Relaxed structures: Pbcn Mo2C(101) on P-3m1 PtTe2(0001)

2 cells of Mo2C(101) on 6 of PtTe2(0001), with [10-1] along [1-100]; the film is strained by +0.3% and −0.4% in the plane and +0.1% along its normal. The learned potential PET-MAD placed the film on the substrate, for up to three pairs of terminations. DFT then relaxed up to 6 Å on each side of the interface, with the rest of the substrate held and the rest of the film rigid, and the same atoms of each slab alone.

The interface (28 C, 56 Mo, 18 Pt and 36 Te atoms), relaxed in r2SCAN+rVV10:
138
Lattice="0 7.0017 0 -12.1273 0 0 0 0 40.32" pbc="T T F"
Te -10.11 1.163 6.818
Te -6.068 1.163 6.818
Te -2.026 1.163 6.818
Te -8.089 4.663 6.818
Te -4.047 4.663 6.818
Te -0.004 4.663 6.818
Pt -10.109 3.496 8.2
Pt -6.067 3.496 8.2
Pt -2.025 3.496 8.2
Pt -8.088 6.997 8.2
Pt -4.046 6.997 8.2
Pt -0.003 6.997 8.2
Te -8.089 2.33 9.559
Te -4.047 2.33 9.559
Te -0.004 2.33 9.559
Te -10.111 5.831 9.559
Te -6.068 5.831 9.559
Te -2.026 5.831 9.559
Te -10.106 1.167 12.208
Te -6.064 1.167 12.208
Te -2.021 1.167 12.208
Te -8.085 4.668 12.208
Te -4.042 4.668 12.208
Te 0 4.668 12.208
Pt -8.085 0 13.571
Pt -4.042 0 13.571
Pt 0 0 13.571
Pt -10.106 3.501 13.571
Pt -6.064 3.501 13.571
Pt -2.021 3.501 13.571
Te -8.085 2.334 14.934
Te -4.042 2.334 14.934
Te 0 2.334 14.934
Te -10.106 5.835 14.934
Te -6.064 5.835 14.934
Te -2.021 5.835 14.934
Te -10.193 1.223 17.344
Te -6.081 1.251 17.419
Te -12.122 4.634 17.428
Te -8.031 4.816 17.366
Te -1.997 1.145 17.622
Te -4.016 4.938 17.599
Pt -8.094 0.062 18.734
Pt -10.071 3.504 18.708
Pt -6.057 3.638 18.745
Pt -1.988 3.524 18.842
Pt -12.019 6.946 18.848
Pt -4.118 0.193 19.002
Te -8.011 2.393 20.019
Te -4.097 2.553 20.157
Te -10.108 5.681 20.216
Te -11.953 2.14 20.415
Te -1.447 5.523 20.483
Te -5.988 5.749 20.7
Mo -2.918 0.382 21.584
Mo -8.388 0.149 21.715
Mo -1.479 2.326 22.607
C -10.286 0.342 22.746
Mo -10.406 2.356 22.731
Mo -7.415 2.449 22.676
Mo -4.398 2.518 22.839
C -8.902 3.829 22.812
C -2.813 3.879 22.791
C -4.438 0.437 22.871
Mo -10.303 5.339 23.173
Mo -7.429 5.311 23.187
Mo -4.297 5.37 23.221
Mo -1.435 5.369 23.218
Mo -2.801 0.506 24.349
Mo -11.789 0.605 24.32
Mo -8.84 0.54 24.361
Mo -5.828 0.589 24.388
C -11.911 5.494 24.514
C -1.285 1.971 24.597
C -5.869 5.495 24.59
C -7.367 2.03 24.698
Mo -11.879 3.41 24.873
Mo -5.813 3.423 24.919
Mo -8.879 3.463 24.936
Mo -2.785 3.465 24.927
Mo -7.389 5.608 26.066
Mo -1.287 5.622 26.054
Mo -10.441 5.662 26.059
Mo -4.359 5.658 26.082
C -8.882 0.048 26.399
C -2.796 0.059 26.393
C -10.433 3.579 26.377
C -4.331 3.573 26.379
Mo -10.435 1.484 26.648
Mo -7.399 1.523 26.712
Mo -4.352 1.484 26.667
Mo -1.315 1.525 26.658
Mo -8.869 3.7 27.831
Mo -2.805 3.7 27.831
Mo -11.9 3.73 27.86
Mo -5.836 3.73 27.86
C -11.904 1.654 28.13
C -5.84 1.654 28.13
C -7.384 5.157 28.131
C -1.32 5.157 28.131
Mo -11.897 6.579 28.392
Mo -8.87 6.616 28.424
Mo -5.834 6.579 28.392
Mo -2.807 6.616 28.424
Mo -10.453 1.825 29.62
Mo -7.392 1.776 29.552
Mo -4.389 1.825 29.62
Mo -1.328 1.776 29.552
C -8.881 3.225 29.875
C -2.817 3.225 29.875
C -10.397 6.752 29.889
C -4.333 6.752 29.889
Mo -10.395 4.688 30.131
Mo -4.332 4.688 30.131
Mo -7.371 4.668 30.159
Mo -1.308 4.668 30.159
Mo -11.887 6.935 31.392
Mo -8.841 6.931 31.393
Mo -5.823 6.935 31.392
Mo -2.778 6.931 31.393
C -11.918 4.834 31.612
C -5.854 4.834 31.612
C -7.351 1.35 31.699
C -1.287 1.35 31.699
Mo -11.916 2.744 31.777
Mo -5.852 2.744 31.777
Mo -8.824 2.808 31.901
Mo -2.76 2.808 31.901
Mo -7.574 5.073 32.83
Mo -1.511 5.073 32.83
Mo -10.386 4.813 32.966
Mo -4.322 4.813 32.966
Mo -10.416 0.763 33.34
Mo -4.353 0.763 33.34
C -10.471 2.794 33.299
C -4.407 2.794 33.299
C -8.998 6.343 33.511
C -2.934 6.343 33.511

The strained slab of Pbcn Mo2C(101) alone (28 C and 56 Mo atoms), relaxed in r2SCAN+rVV10:
84
Lattice="0 7.0017 0 -12.1273 0 0 0 0 25.6" pbc="T T F"
Mo -8.456 0.349 6.951
Mo -2.392 0.349 6.951
C -8.895 3.941 7.657
C -2.831 3.94 7.658
C -10.327 0.412 7.762
C -4.264 0.412 7.762
Mo -7.423 2.513 7.769
Mo -1.36 2.512 7.769
Mo -10.387 2.522 7.917
Mo -4.324 2.521 7.917
Mo -10.25 5.394 8.366
Mo -7.53 5.379 8.413
Mo -4.187 5.394 8.366
Mo -1.467 5.379 8.413
Mo -11.803 0.623 9.325
Mo -5.739 0.623 9.325
Mo -8.816 0.607 9.442
Mo -2.752 0.607 9.442
C -7.3 2.064 9.735
C -1.236 2.065 9.735
C -11.894 5.553 9.673
C -5.83 5.553 9.673
Mo -11.798 3.456 9.929
Mo -5.735 3.456 9.929
Mo -8.831 3.519 10.006
Mo -2.768 3.519 10.006
Mo -10.383 5.696 11.165
Mo -7.319 5.687 11.157
Mo -4.319 5.696 11.165
Mo -1.255 5.687 11.157
C -8.834 0.11 11.494
C -2.771 0.11 11.494
C -10.374 3.618 11.462
C -4.311 3.618 11.462
Mo -10.404 1.533 11.744
Mo -4.34 1.533 11.744
Mo -7.34 1.574 11.763
Mo -1.276 1.574 11.763
Mo -8.834 3.758 12.922
Mo -2.77 3.758 12.922
Mo -11.864 3.789 12.951
Mo -5.8 3.789 12.951
C -11.868 1.713 13.221
C -5.805 1.713 13.221
C -7.348 5.216 13.223
C -1.284 5.216 13.223
Mo -11.862 6.638 13.483
Mo -5.798 6.638 13.483
Mo -8.835 6.675 13.515
Mo -2.771 6.675 13.515
Mo -7.356 1.835 14.643
Mo -1.293 1.835 14.643
Mo -10.417 1.884 14.711
Mo -4.354 1.884 14.711
C -8.845 3.284 14.966
C -2.782 3.284 14.966
C -10.361 6.811 14.98
C -4.298 6.811 14.98
Mo -10.36 4.746 15.222
Mo -4.296 4.746 15.222
Mo -7.336 4.726 15.251
Mo -1.272 4.726 15.251
Mo -11.851 6.994 16.483
Mo -8.806 6.989 16.484
Mo -5.788 6.994 16.483
Mo -2.742 6.989 16.484
C -11.882 4.893 16.703
C -5.819 4.893 16.703
C -7.315 1.409 16.791
C -1.252 1.409 16.791
Mo -11.88 2.803 16.868
Mo -5.817 2.803 16.868
Mo -8.788 2.867 16.992
Mo -2.725 2.867 16.992
Mo -7.539 5.132 17.921
Mo -1.475 5.132 17.921
Mo -10.35 4.872 18.057
Mo -4.286 4.872 18.057
Mo -10.381 0.822 18.431
Mo -4.317 0.822 18.431
C -10.436 2.853 18.39
C -4.372 2.853 18.39
C -8.962 6.401 18.602
C -2.899 6.401 18.602

The interface (28 C, 56 Mo, 18 Pt and 36 Te atoms), relaxed in r2SCAN+rVV10:
138
Lattice="0 7.0017 0 -12.1273 0 0 0 0 40.32" pbc="T T F"
Te -10.11 1.163 6.86
Te -6.068 1.163 6.86
Te -2.026 1.163 6.86
Te -8.089 4.663 6.86
Te -4.047 4.663 6.86
Te -0.004 4.663 6.86
Pt -10.109 3.496 8.242
Pt -6.067 3.496 8.242
Pt -2.025 3.496 8.242
Pt -8.088 6.997 8.242
Pt -4.046 6.997 8.242
Pt -0.003 6.997 8.242
Te -8.089 2.33 9.601
Te -4.047 2.33 9.601
Te -0.004 2.33 9.601
Te -10.111 5.831 9.601
Te -6.068 5.831 9.601
Te -2.026 5.831 9.601
Te -10.106 1.167 12.25
Te -6.064 1.167 12.25
Te -2.021 1.167 12.25
Te -8.085 4.668 12.25
Te -4.042 4.668 12.25
Te 0 4.668 12.25
Pt -8.085 0 13.613
Pt -4.042 0 13.613
Pt 0 0 13.613
Pt -10.106 3.501 13.613
Pt -6.064 3.501 13.613
Pt -2.021 3.501 13.613
Te -8.085 2.334 14.976
Te -4.042 2.334 14.976
Te 0 2.334 14.976
Te -10.106 5.835 14.976
Te -6.064 5.835 14.976
Te -2.021 5.835 14.976
Te -4.11 4.807 17.365
Te -7.984 4.85 17.389
Te -1.97 1.223 17.493
Te -10.123 1.26 17.529
Te -6.06 1.28 17.503
Te -12.115 4.472 17.521
Pt -12.112 6.933 18.718
Pt -4.043 0.076 18.822
Pt -10.017 3.538 18.822
Pt -2.081 3.484 18.805
Pt -6.05 3.62 18.81
Pt -8.052 0.131 18.871
Te -10.063 5.839 20.083
Te -1.997 5.768 20.078
Te -4.104 2.421 20.193
Te -8.013 2.506 20.272
Te -6.057 5.891 20.307
Te -0.01 1.613 21.074
Mo -7.676 6.538 22.5
Mo -1.535 6.709 22.55
C -3.091 0.966 22.626
Mo -10.648 6.536 22.628
Mo -4.565 6.463 22.628
C -9.102 0.956 22.686
C -4.532 4.486 22.692
C -10.66 4.508 22.774
Mo -4.46 2.5 22.993
Mo -7.635 2.375 23.093
Mo -10.52 2.499 23.12
Mo -1.622 2.404 23.219
Mo -8.994 4.568 24.117
Mo -2.966 4.599 24.164
Mo -12.074 4.664 24.25
Mo -5.992 4.65 24.216
C -6.014 2.563 24.403
C -12.082 2.587 24.484
C -7.55 6.084 24.456
C -1.505 6.093 24.47
Mo -5.993 0.491 24.697
Mo -12.095 0.516 24.791
Mo -9.067 0.544 24.796
Mo -3.008 0.553 24.773
Mo -7.562 2.696 25.914
Mo -1.505 2.728 25.937
Mo -10.615 2.74 25.981
Mo -4.579 2.743 25.961
C -10.604 0.659 26.242
C -4.557 0.669 26.228
C -9.053 4.164 26.17
C -3.019 4.17 26.199
Mo -10.628 5.57 26.513
Mo -7.587 5.625 26.504
Mo -4.568 5.583 26.508
Mo -1.537 5.641 26.535
Mo -12.104 0.824 27.706
Mo -9.073 0.793 27.677
Mo -6.04 0.824 27.706
Mo -3.01 0.793 27.677
C -7.588 2.251 27.978
C -1.524 2.251 27.978
C -12.108 5.75 27.976
C -6.044 5.75 27.976
Mo -12.101 3.673 28.239
Mo -6.038 3.673 28.239
Mo -9.075 3.71 28.27
Mo -3.011 3.71 28.27
Mo -10.633 5.926 29.449
Mo -7.584 5.878 29.424
Mo -4.569 5.926 29.449
Mo -1.52 5.878 29.424
C -9.076 0.321 29.74
C -3.012 0.321 29.74
C -10.609 3.843 29.696
C -4.546 3.843 29.696
Mo -10.604 1.777 29.978
Mo -7.585 1.769 30.012
Mo -4.54 1.777 29.978
Mo -1.521 1.769 30.012
Mo -12.056 4.008 31.228
Mo -9.107 3.952 31.198
Mo -5.992 4.008 31.228
Mo -3.044 3.952 31.198
C -12.091 1.928 31.47
C -6.028 1.928 31.47
C -7.577 5.426 31.469
C -1.514 5.426 31.469
Mo -12.096 6.868 31.687
Mo -6.032 6.868 31.687
Mo -9.045 6.913 31.8
Mo -2.981 6.913 31.8
Mo -7.709 2.174 32.703
Mo -1.645 2.174 32.703
Mo -10.497 1.984 32.825
Mo -4.433 1.984 32.825
C -10.647 6.966 33.21
C -4.583 6.966 33.21
Mo -7.585 4.774 33.346
Mo -1.521 4.774 33.346
Mo -10.686 4.957 33.27
Mo -4.623 4.957 33.27
C -9.184 3.488 33.487
C -3.12 3.488 33.487

The strained slab of Pbcn Mo2C(101) alone (28 C and 56 Mo atoms), relaxed in r2SCAN+rVV10:
84
Lattice="0 7.0017 0 -12.1273 0 0 0 0 25.6" pbc="T T F"
C -9.197 1.089 7.231
C -3.133 1.088 7.231
Mo -7.551 6.861 7.432
Mo -1.488 6.861 7.432
C -10.636 4.564 7.515
C -4.572 4.564 7.515
Mo -10.611 6.578 7.565
Mo -4.548 6.578 7.565
Mo -10.505 2.591 7.916
Mo -4.441 2.591 7.916
Mo -7.734 2.415 8.077
Mo -1.671 2.415 8.077
Mo -12.089 4.7 9.031
Mo -9.011 4.677 8.981
Mo -6.025 4.7 9.031
Mo -2.948 4.677 8.981
C -12.082 2.639 9.277
C -6.018 2.639 9.277
C -7.558 6.166 9.293
C -1.494 6.166 9.293
Mo -9.087 0.634 9.542
Mo -3.024 0.634 9.541
Mo -12.038 0.567 9.566
Mo -5.975 0.567 9.566
Mo -10.6 2.809 10.767
Mo -7.545 2.811 10.758
Mo -4.536 2.809 10.767
Mo -1.481 2.811 10.758
C -9.053 4.249 11.017
C -2.99 4.249 11.017
C -10.584 0.738 11.073
C -4.52 0.738 11.073
Mo -7.577 5.722 11.342
Mo -1.514 5.722 11.342
Mo -10.606 5.657 11.352
Mo -4.542 5.657 11.352
Mo -12.083 0.899 12.534
Mo -9.053 0.868 12.505
Mo -6.019 0.899 12.534
Mo -2.989 0.868 12.505
C -7.567 2.325 12.805
C -1.503 2.325 12.805
C -12.087 5.824 12.804
C -6.024 5.824 12.804
Mo -12.081 3.748 13.066
Mo -6.017 3.748 13.066
Mo -9.054 3.784 13.097
Mo -2.99 3.784 13.097
Mo -10.612 6 14.277
Mo -7.563 5.953 14.252
Mo -4.548 6 14.277
Mo -1.499 5.953 14.252
C -10.589 3.918 14.524
C -4.525 3.918 14.524
C -9.055 0.396 14.568
C -2.992 0.396 14.568
Mo -7.564 1.843 14.839
Mo -1.5 1.843 14.839
Mo -10.583 1.852 14.805
Mo -4.52 1.852 14.805
Mo -9.087 4.026 16.025
Mo -3.023 4.026 16.025
Mo -12.035 4.083 16.055
Mo -5.972 4.083 16.055
C -12.071 2.003 16.297
C -6.007 2.003 16.297
C -7.557 5.501 16.297
C -1.493 5.501 16.297
Mo -12.075 6.943 16.515
Mo -6.011 6.943 16.515
Mo -9.024 6.987 16.627
Mo -2.961 6.987 16.627
Mo -7.688 2.249 17.53
Mo -1.625 2.249 17.53
Mo -10.476 2.059 17.652
Mo -4.412 2.059 17.652
C -10.626 0.039 18.037
C -4.562 0.039 18.037
Mo -10.666 5.032 18.098
Mo -4.602 5.032 18.098
Mo -7.564 4.849 18.173
Mo -1.5 4.849 18.173
C -9.164 3.562 18.315
C -3.1 3.562 18.315

The strained slab of Pbcn Mo2C(101) alone (28 C and 56 Mo atoms), relaxed in r2SCAN+rVV10:
84
Lattice="0 7.0017 0 -12.1273 0 0 0 0 25.6" pbc="T T F"
C -11.026 0.918 6.957
C -4.963 0.917 6.958
C -6.399 4.352 7.187
C -0.335 4.352 7.186
Mo -6.286 6.386 7.234
Mo -0.222 6.386 7.234
Mo -6.363 2.351 7.539
Mo -0.3 2.351 7.538
Mo -9.552 2.138 7.637
Mo -3.488 2.138 7.637
Mo -10.815 4.364 8.597
Mo -4.751 4.364 8.597
Mo -7.87 4.429 8.657
Mo -1.806 4.428 8.658
C -9.381 5.834 8.829
C -3.317 5.834 8.829
C -7.87 2.326 8.877
C -1.806 2.326 8.877
Mo -10.869 0.255 9.046
Mo -4.805 0.255 9.046
Mo -7.874 0.236 9.117
Mo -1.811 0.236 9.118
Mo -9.353 2.517 10.341
Mo -6.367 2.497 10.343
Mo -3.289 2.516 10.341
Mo -0.303 2.497 10.344
C -6.346 0.413 10.587
C -0.282 0.413 10.588
C -10.895 3.937 10.612
C -4.831 3.937 10.612
Mo -9.424 5.402 10.944
Mo -6.384 5.357 10.904
Mo -3.36 5.402 10.944
Mo -0.32 5.357 10.904
Mo -10.875 0.564 12.064
Mo -7.836 0.593 12.095
Mo -4.812 0.563 12.064
Mo -1.772 0.593 12.095
C -9.387 2.022 12.381
C -3.323 2.022 12.381
C -7.843 5.521 12.38
C -1.78 5.521 12.38
Mo -7.837 3.444 12.642
Mo -1.773 3.444 12.642
Mo -10.874 3.481 12.674
Mo -4.81 3.481 12.674
Mo -9.385 5.657 13.818
Mo -6.358 5.689 13.848
Mo -3.321 5.657 13.818
Mo -0.294 5.689 13.848
C -10.875 0.119 14.094
C -4.811 0.119 14.094
C -6.344 3.605 14.113
C -0.28 3.605 14.113
Mo -9.381 1.55 14.436
Mo -6.37 1.533 14.412
Mo -3.318 1.55 14.436
Mo -0.306 1.533 14.412
Mo -10.87 3.717 15.575
Mo -4.807 3.717 15.575
Mo -7.76 3.764 15.653
Mo -1.696 3.764 15.653
C -9.338 5.181 15.838
C -3.274 5.181 15.838
C -7.866 1.675 15.927
C -1.802 1.675 15.927
Mo -10.896 6.612 16.122
Mo -4.832 6.612 16.122
Mo -7.761 6.602 16.197
Mo -1.698 6.602 16.197
Mo -9.518 1.843 17.235
Mo -6.236 1.822 17.226
Mo -3.454 1.843 17.235
Mo -0.172 1.822 17.226
Mo -6.388 4.708 17.702
Mo -0.325 4.708 17.702
C -10.906 3.304 17.814
C -4.843 3.304 17.814
Mo -9.468 4.745 17.798
Mo -3.405 4.745 17.798
C -6.384 6.808 17.783
C -0.32 6.808 17.783
Mo -10.614 6.9 18.613
Mo -4.551 6.9 18.613
